Relaxed structures from a DFT study of CH2CCH2 adsorbed on Si-terminated tetragonal WSi2(112)

They can include metastable forms and reference structures, such as a clean host or a free molecule. Learned potentials proposed many of the starting structures, and made any amorphous part.

A slab (C3H4Si60W24), relaxed in rev-vdW-DF2 with the first 48 atoms held:
91
Lattice="12.8777 0 0 -3.2607 9.6582 0 0 0 25" pbc="T T F"
Si 3.079 3.092 6
Si 9.518 3.092 6
Si -0.154 6.311 6
Si 6.285 6.311 6
Si 3.051 9.531 6
Si 9.49 9.531 6
Si 5.51 2.3 6.67
Si 11.949 2.3 6.67
Si 2.276 5.519 6.67
Si 8.715 5.519 6.67
Si -0.957 8.739 6.67
Si 5.482 8.739 6.67
W 1.479 1.485 7.322
W 7.918 1.485 7.322
W 4.685 4.705 7.322
W 11.124 4.705 7.322
W 1.451 7.924 7.322
W 7.89 7.924 7.322
Si 3.887 0.671 7.973
Si 10.326 0.671 7.973
Si 0.654 3.89 7.973
Si 7.093 3.89 7.973
Si 3.86 7.109 7.973
Si 10.299 7.109 7.973
Si 3.085 3.098 8.643
Si 9.524 3.098 8.643
Si -0.148 6.317 8.643
Si 6.29 6.317 8.643
Si 3.057 9.537 8.643
Si 9.496 9.537 8.643
W 5.493 2.283 9.294
W 11.932 2.283 9.294
W 2.26 5.503 9.294
W 8.699 5.503 9.294
W -0.973 8.722 9.294
W 5.465 8.722 9.294
Si 1.462 1.468 9.946
Si 7.901 1.468 9.946
Si 4.668 4.688 9.946
Si 11.107 4.688 9.946
Si 1.435 7.907 9.946
Si 7.874 7.907 9.946
Si 3.893 0.676 10.616
Si 10.332 0.676 10.616
Si 0.66 3.896 10.616
Si 7.099 3.896 10.616
Si 3.866 7.115 10.616
Si 10.304 7.115 10.616
W 6.312 6.339 11.224
W 3.074 3.085 11.292
W 9.518 3.087 11.258
W -0.146 6.313 11.295
W 3.051 9.544 11.285
W 9.479 9.523 11.259
Si 11.928 2.292 11.874
Si 5.457 2.367 11.911
Si 2.341 5.469 11.916
Si 8.715 5.522 11.87
Si -0.963 8.718 11.872
Si 5.484 8.737 11.866
Si 1.408 1.429 12.635
Si 7.907 1.472 12.725
Si 1.434 7.914 12.716
Si 7.884 7.911 12.724
Si 11.093 4.676 12.767
W 7.144 3.918 13.145
W 3.899 0.681 13.166
W 10.344 0.702 13.191
W 0.671 3.891 13.159
W 10.331 7.132 13.19
W 3.888 7.167 13.157
Si 4.578 4.604 13.254
Si 6.277 6.29 13.8
Si 9.493 3.086 13.87
Si -0.196 6.284 13.906
Si 3.021 9.492 13.897
Si 9.457 9.53 13.886
Si 2.801 2.813 14.038
Si 5.747 2.164 14.437
Si 11.953 2.396 14.38
Si 8.729 5.564 14.375
Si 2.127 5.759 14.444
Si 5.554 8.718 14.358
Si -1.012 8.893 14.36
C 3.868 3.888 15.118
C 4.936 3.106 15.894
C 3.078 4.949 15.896
H 5.68 3.768 16.369
H 3.735 5.696 16.372
H 4.478 2.463 16.666
H 2.439 4.484 16.667

A slab (C3H4Si60W24), relaxed in rev-vdW-DF2 with the first 48 atoms held:
91
Lattice="12.8777 0 0 -3.2607 9.6582 0 0 0 25" pbc="T T F"
Si 3.079 3.092 6
Si 9.518 3.092 6
Si -0.154 6.311 6
Si 6.285 6.311 6
Si 3.051 9.531 6
Si 9.49 9.531 6
Si 5.51 2.3 6.67
Si 11.949 2.3 6.67
Si 2.276 5.519 6.67
Si 8.715 5.519 6.67
Si -0.957 8.739 6.67
Si 5.482 8.739 6.67
W 1.479 1.485 7.322
W 7.918 1.485 7.322
W 4.685 4.705 7.322
W 11.124 4.705 7.322
W 1.451 7.924 7.322
W 7.89 7.924 7.322
Si 3.887 0.671 7.973
Si 10.326 0.671 7.973
Si 0.654 3.89 7.973
Si 7.093 3.89 7.973
Si 3.86 7.109 7.973
Si 10.299 7.109 7.973
Si 3.085 3.098 8.643
Si 9.524 3.098 8.643
Si -0.148 6.317 8.643
Si 6.29 6.317 8.643
Si 3.057 9.537 8.643
Si 9.496 9.537 8.643
W 5.493 2.283 9.294
W 11.932 2.283 9.294
W 2.26 5.503 9.294
W 8.699 5.503 9.294
W -0.973 8.722 9.294
W 5.465 8.722 9.294
Si 1.462 1.468 9.946
Si 7.901 1.468 9.946
Si 4.668 4.688 9.946
Si 11.107 4.688 9.946
Si 1.435 7.907 9.946
Si 7.874 7.907 9.946
Si 3.893 0.676 10.616
Si 10.332 0.676 10.616
Si 0.66 3.896 10.616
Si 7.099 3.896 10.616
Si 3.866 7.115 10.616
Si 10.304 7.115 10.616
W 3.062 3.089 11.313
W 9.518 3.085 11.274
W -0.155 6.312 11.277
W 6.295 6.313 11.262
W 3.05 9.538 11.265
W 9.491 9.528 11.257
Si 5.498 2.317 11.895
Si 11.931 2.309 11.881
Si 2.31 5.489 11.917
Si 8.711 5.511 11.872
Si -0.969 8.736 11.88
Si 5.492 8.753 11.874
Si 1.464 1.45 12.68
Si 1.447 7.918 12.664
Si 7.87 7.874 12.748
Si 7.907 1.46 12.757
Si 11.129 4.644 12.754
Si 4.599 4.653 12.944
W 3.918 0.667 13.176
W 10.37 0.697 13.205
W 0.68 3.941 13.159
W 7.121 3.919 13.173
W 10.352 7.141 13.195
W 3.896 7.166 13.167
Si 9.475 9.431 13.827
Si 9.531 3.014 13.91
Si -0.171 6.249 13.889
Si 6.285 6.254 13.874
Si 3.055 9.495 13.879
Si 3.131 2.938 14.041
Si 5.714 2.209 14.404
Si 8.986 5.357 14.359
Si -0.756 8.655 14.385
Si 5.666 8.657 14.355
Si -0.335 2.037 14.494
Si 2.169 5.89 14.459
C 1.67 3.471 15.179
C 0.811 2.446 15.976
C 2.065 4.738 15.965
H 1.353 1.594 16.423
H 2.97 4.643 16.587
H 1.232 5.067 16.613
H 0.286 2.982 16.784

A slab (C3H4Si60W24), relaxed in rev-vdW-DF2 with the first 48 atoms held:
91
Lattice="12.8777 0 0 -3.2607 9.6582 0 0 0 25" pbc="T T F"
Si 3.079 3.092 6
Si 9.518 3.092 6
Si -0.154 6.311 6
Si 6.285 6.311 6
Si 3.051 9.531 6
Si 9.49 9.531 6
Si 5.51 2.3 6.67
Si 11.949 2.3 6.67
Si 2.276 5.519 6.67
Si 8.715 5.519 6.67
Si -0.957 8.739 6.67
Si 5.482 8.739 6.67
W 1.479 1.485 7.322
W 7.918 1.485 7.322
W 4.685 4.705 7.322
W 11.124 4.705 7.322
W 1.451 7.924 7.322
W 7.89 7.924 7.322
Si 3.887 0.671 7.973
Si 10.326 0.671 7.973
Si 0.654 3.89 7.973
Si 7.093 3.89 7.973
Si 3.86 7.109 7.973
Si 10.299 7.109 7.973
Si 3.085 3.098 8.643
Si 9.524 3.098 8.643
Si -0.148 6.317 8.643
Si 6.29 6.317 8.643
Si 3.057 9.537 8.643
Si 9.496 9.537 8.643
W 5.493 2.283 9.294
W 11.932 2.283 9.294
W 2.26 5.503 9.294
W 8.699 5.503 9.294
W -0.973 8.722 9.294
W 5.465 8.722 9.294
Si 1.462 1.468 9.946
Si 7.901 1.468 9.946
Si 4.668 4.688 9.946
Si 11.107 4.688 9.946
Si 1.435 7.907 9.946
Si 7.874 7.907 9.946
Si 3.893 0.676 10.616
Si 10.332 0.676 10.616
Si 0.66 3.896 10.616
Si 7.099 3.896 10.616
Si 3.866 7.115 10.616
Si 10.304 7.115 10.616
W 3.077 3.091 11.26
W 9.517 3.085 11.265
W -0.152 6.314 11.286
W 6.287 6.314 11.264
W 3.049 9.533 11.28
W 9.487 9.528 11.269
Si 5.488 2.307 11.877
Si 11.932 2.303 11.873
Si 2.286 5.495 11.877
Si 8.717 5.521 11.875
Si -0.968 8.733 11.871
Si 5.486 8.739 11.87
Si 1.445 1.441 12.687
Si 1.447 7.905 12.742
Si 7.895 1.466 12.78
Si 4.655 4.671 12.776
Si 11.105 4.678 12.789
Si 7.87 7.902 12.768
W 3.917 0.709 13.178
W 10.35 0.705 13.184
W 0.702 3.924 13.18
W 7.116 3.913 13.162
W 3.882 7.136 13.172
W 10.334 7.141 13.19
Si 9.513 3.068 13.876
Si -0.135 6.285 13.894
Si 6.265 6.277 13.869
Si 3.038 9.526 13.899
Si 9.493 9.493 13.889
Si 2.898 2.894 14.053
Si -0.748 2.239 14.364
Si 8.767 5.527 14.367
Si -0.775 8.69 14.36
Si 5.546 8.736 14.354
Si 5.591 2.333 14.473
Si 2.362 5.561 14.479
C 3.554 3.539 15.636
C 4.814 2.922 16.154
C 2.938 4.794 16.167
H 5.466 3.627 16.695
H 3.645 5.446 16.707
H 4.605 2.052 16.802
H 2.072 4.586 16.819

A slab (C3H4Si60W24), relaxed in rev-vdW-DF2 with the first 48 atoms held:
91
Lattice="12.8777 0 0 -3.2607 9.6582 0 0 0 25" pbc="T T F"
Si 3.079 3.092 6
Si 9.518 3.092 6
Si -0.154 6.311 6
Si 6.285 6.311 6
Si 3.051 9.531 6
Si 9.49 9.531 6
Si 5.51 2.3 6.67
Si 11.949 2.3 6.67
Si 2.276 5.519 6.67
Si 8.715 5.519 6.67
Si -0.957 8.739 6.67
Si 5.482 8.739 6.67
W 1.479 1.485 7.322
W 7.918 1.485 7.322
W 4.685 4.705 7.322
W 11.124 4.705 7.322
W 1.451 7.924 7.322
W 7.89 7.924 7.322
Si 3.887 0.671 7.973
Si 10.326 0.671 7.973
Si 0.654 3.89 7.973
Si 7.093 3.89 7.973
Si 3.86 7.109 7.973
Si 10.299 7.109 7.973
Si 3.085 3.098 8.643
Si 9.524 3.098 8.643
Si -0.148 6.317 8.643
Si 6.29 6.317 8.643
Si 3.057 9.537 8.643
Si 9.496 9.537 8.643
W 5.493 2.283 9.294
W 11.932 2.283 9.294
W 2.26 5.503 9.294
W 8.699 5.503 9.294
W -0.973 8.722 9.294
W 5.465 8.722 9.294
Si 1.462 1.468 9.946
Si 7.901 1.468 9.946
Si 4.668 4.688 9.946
Si 11.107 4.688 9.946
Si 1.435 7.907 9.946
Si 7.874 7.907 9.946
Si 3.893 0.676 10.616
Si 10.332 0.676 10.616
Si 0.66 3.896 10.616
Si 7.099 3.896 10.616
Si 3.866 7.115 10.616
Si 10.304 7.115 10.616
W 3.074 3.088 11.257
W 9.512 3.092 11.298
W -0.152 6.304 11.262
W 6.288 6.294 11.312
W 3.057 9.539 11.301
W 9.487 9.534 11.276
Si 5.464 2.332 11.829
Si 11.952 2.291 11.88
Si 2.278 5.508 11.88
Si 8.693 5.525 11.921
Si -0.954 8.741 11.872
Si 5.49 8.716 11.903
Si 7.949 1.443 12.685
Si 4.654 4.663 12.725
Si 11.157 4.685 12.671
Si 1.411 7.885 12.74
Si 1.466 1.457 12.764
Si 7.871 7.868 12.834
W 3.921 0.703 13.192
W 10.362 0.722 13.184
W 0.684 3.925 13.175
W 7.149 3.875 13.229
W 3.873 7.12 13.171
W 10.348 7.137 13.164
Si 9.533 3.042 13.903
Si 3.083 3.071 13.868
Si -0.155 6.287 13.883
Si 3.063 9.373 13.92
Si 9.492 9.48 13.895
Si 6.155 6.386 13.984
Si 5.889 2.001 14.21
Si -0.751 2.232 14.385
Si 2.327 5.537 14.405
Si -0.849 8.727 14.363
Si 5.694 8.723 14.45
Si 9.239 5.329 14.489
C 6.866 5.118 15.165
C 6.228 3.823 15.469
H 5.13 3.874 15.564
C 8.088 5.493 15.989
H 6.711 3.306 16.31
H 8.059 6.516 16.39
H 8.278 4.781 16.804

A slab (C3H4Si60W24), relaxed in rev-vdW-DF2 with the first 48 atoms held:
91
Lattice="12.8777 0 0 -3.2607 9.6582 0 0 0 25" pbc="T T F"
Si 3.079 3.092 6
Si 9.518 3.092 6
Si -0.154 6.311 6
Si 6.285 6.311 6
Si 3.051 9.531 6
Si 9.49 9.531 6
Si 5.51 2.3 6.67
Si 11.949 2.3 6.67
Si 2.276 5.519 6.67
Si 8.715 5.519 6.67
Si -0.957 8.739 6.67
Si 5.482 8.739 6.67
W 1.479 1.485 7.322
W 7.918 1.485 7.322
W 4.685 4.705 7.322
W 11.124 4.705 7.322
W 1.451 7.924 7.322
W 7.89 7.924 7.322
Si 3.887 0.671 7.973
Si 10.326 0.671 7.973
Si 0.654 3.89 7.973
Si 7.093 3.89 7.973
Si 3.86 7.109 7.973
Si 10.299 7.109 7.973
Si 3.085 3.098 8.643
Si 9.524 3.098 8.643
Si -0.148 6.317 8.643
Si 6.29 6.317 8.643
Si 3.057 9.537 8.643
Si 9.496 9.537 8.643
W 5.493 2.283 9.294
W 11.932 2.283 9.294
W 2.26 5.503 9.294
W 8.699 5.503 9.294
W -0.973 8.722 9.294
W 5.465 8.722 9.294
Si 1.462 1.468 9.946
Si 7.901 1.468 9.946
Si 4.668 4.688 9.946
Si 11.107 4.688 9.946
Si 1.435 7.907 9.946
Si 7.874 7.907 9.946
Si 3.893 0.676 10.616
Si 10.332 0.676 10.616
Si 0.66 3.896 10.616
Si 7.099 3.896 10.616
Si 3.866 7.115 10.616
Si 10.304 7.115 10.616
W 3.075 3.094 11.271
W 9.511 3.089 11.27
W -0.148 6.303 11.286
W 6.276 6.311 11.272
W 3.051 9.522 11.267
W 9.504 9.543 11.335
Si 5.506 2.298 11.877
Si 11.955 2.286 11.868
Si 2.276 5.511 11.877
Si 8.7 5.512 11.877
Si -0.975 8.743 11.898
Si 5.479 8.725 11.881
Si 1.481 1.479 12.723
Si 7.89 1.463 12.744
Si 11.076 4.695 12.735
Si 1.445 7.898 12.727
Si 7.846 7.899 12.741
Si 4.662 4.681 12.753
W 3.924 0.691 13.165
W 10.371 0.704 13.182
W 0.684 3.926 13.184
W 7.121 3.916 13.187
W 3.884 7.141 13.187
W 10.322 7.129 13.153
Si 3.052 3.055 13.88
Si 9.451 3.108 13.884
Si -0.176 6.281 13.895
Si 6.246 6.319 13.896
Si 3.012 9.524 13.881
Si 9.354 9.372 14.05
Si 11.795 2.567 14.326
Si 5.484 2.395 14.374
Si 2.37 5.519 14.385
Si 8.648 5.717 14.376
Si 5.405 8.945 14.388
Si -0.72 8.605 14.459
C 0.41 0.016 15.822
C -1.52 9.023 16.148
H 11.537 1.023 16.521
H -1.68 8.088 16.712
H 2.375 0.033 16.752
C 12.529 0.623 16.752
H -0.023 0.706 17.794
